Relaxed surfaces of Cs2Ir2P2Cl (I4/mmm)

Miller indices refer to the conventional cell with roughly a = 4.0 Å, c = 22.8 Å. A slab's termination, or an adsorbate's site, needn't be the most stable one. Unless it was free, the lattice is the bulk crystal's, which may come from another functional.

A (001) slab with Cl2Cs2 beyond the crystal's formula (4 Cl, 6 Cs, 4 Ir and 4 P atoms), relaxed in r2SCAN+rVV10:
18
Lattice="5.5797 0 0 0 5.5797 0 0 0 31.829" pbc="T T F"
Cs 0 0 8.51
Cl 2.79 0 10.252
Cl 0 2.79 10.251
Cs 2.79 2.79 12.209
Cs 0 0 12.406
P 2.79 0 14.653
P 0 2.79 14.653
Ir 1.395 1.395 15.915
Ir 4.185 1.395 15.915
Ir 1.395 4.185 15.915
Ir 4.185 4.185 15.915
P 0 0 17.176
P 2.79 2.79 17.176
Cs 2.79 0 19.423
Cs 0 2.79 19.62
Cl 0 0 21.577
Cl 2.79 2.79 21.578
Cs 2.79 0 23.319

A (001) slab with ClCs2 beyond the crystal's formula (2 Cl, 4 Cs, 2 Ir and 2 P atoms), relaxed in r2SCAN+rVV10:
10
Lattice="3.9454 0 0 0 3.9454 0 0 0 31.829" pbc="T T F"
Cs 0 0 8.277
Cl 1.973 1.973 10.15
Cs 0 0 12.49
P 1.973 1.973 14.647
Ir 1.973 0 15.915
Ir 0 1.973 15.915
P 0 0 17.182
Cs 1.973 1.973 19.339
Cl 0 0 21.679
Cs 1.973 1.973 23.552

A (001) slab with Cs2Ir4P4 beyond the crystal's formula (2 Cl, 6 Cs, 8 Ir and 8 P atoms), relaxed in r2SCAN+rVV10:
24
Lattice="5.5797 0 0 0 5.5797 0 0 0 34.8159" pbc="T T F"
Cs 0 0 8.401
P 2.79 0 10.493
P 0 2.79 10.493
Ir 1.395 1.395 11.76
Ir 4.184 1.395 11.76
Ir 1.395 4.184 11.76
Ir 4.184 4.184 11.76
P 0 0 13.02
P 2.79 2.79 13.019
Cs 2.79 0 15.33
Cs 0 2.79 15.33
Cl 0 0 17.408
Cl 2.79 2.79 17.408
Cs 2.79 0 19.486
Cs 0 2.79 19.486
P 0 0 21.796
P 2.79 2.79 21.797
Ir 1.395 1.395 23.056
Ir 4.184 1.395 23.056
Ir 1.395 4.184 23.056
Ir 4.184 4.184 23.056
P 2.79 0 24.323
P 0 2.79 24.323
Cs 0 0 26.415

A (001) slab (2 Cl, 4 Cs, 4 Ir and 4 P atoms), relaxed in r2SCAN+rVV10:
14
Lattice="5.5797 0 0 0 5.5797 0 0 0 27.675" pbc="T T F"
Cl 0 0 8.53
Cs 2.79 0 10.253
Cs 0 2.79 10.256
P 0 0 12.584
P 2.79 2.79 12.567
Ir 1.398 1.395 13.837
Ir 4.182 1.395 13.837
Ir 1.398 4.185 13.837
Ir 4.182 4.185 13.837
P 2.79 0 15.108
P 0 2.79 15.091
Cs 0 0 17.419
Cs 2.79 2.79 17.422
Cl 0 2.79 19.145

A (001) slab with Cs2Ir2P2 beyond the crystal's formula (1 Cl, 4 Cs, 4 Ir and 4 P atoms), relaxed in r2SCAN+rVV10:
13
Lattice="3.9454 0 0 0 3.9454 0 0 0 34.8159" pbc="T T F"
Cs 0 0 8.434
P 1.973 1.973 10.485
Ir 1.973 0 11.753
Ir 0 1.973 11.753
P 0 0 13.02
Cs 1.973 1.973 15.328
Cl 0 0 17.408
Cs 1.973 1.973 19.487
P 0 0 21.795
Ir 1.973 0 23.063
Ir 0 1.973 23.063
P 1.973 1.973 24.331
Cs 0 0 26.382

A (001) slab with Cs2 beyond the crystal's formula (2 Cl, 6 Cs, 4 Ir and 4 P atoms), relaxed in r2SCAN+rVV10:
16
Lattice="5.5797 0 0 0 5.5797 0 0 0 31.829" pbc="T T F"
Cs 0 0 8.298
Cl 2.79 0 10.289
Cs 0 0 12.548
Cs 2.79 2.79 12.469
P 0 2.79 14.634
P 2.79 0 14.657
Ir 1.391 1.395 15.915
Ir 4.189 1.395 15.915
Ir 1.391 4.185 15.915
Ir 4.189 4.185 15.915
P 0 0 17.195
P 2.79 2.79 17.172
Cs 0 2.79 19.281
Cs 2.79 0 19.36
Cl 2.79 2.79 21.54
Cs 0 2.79 23.531
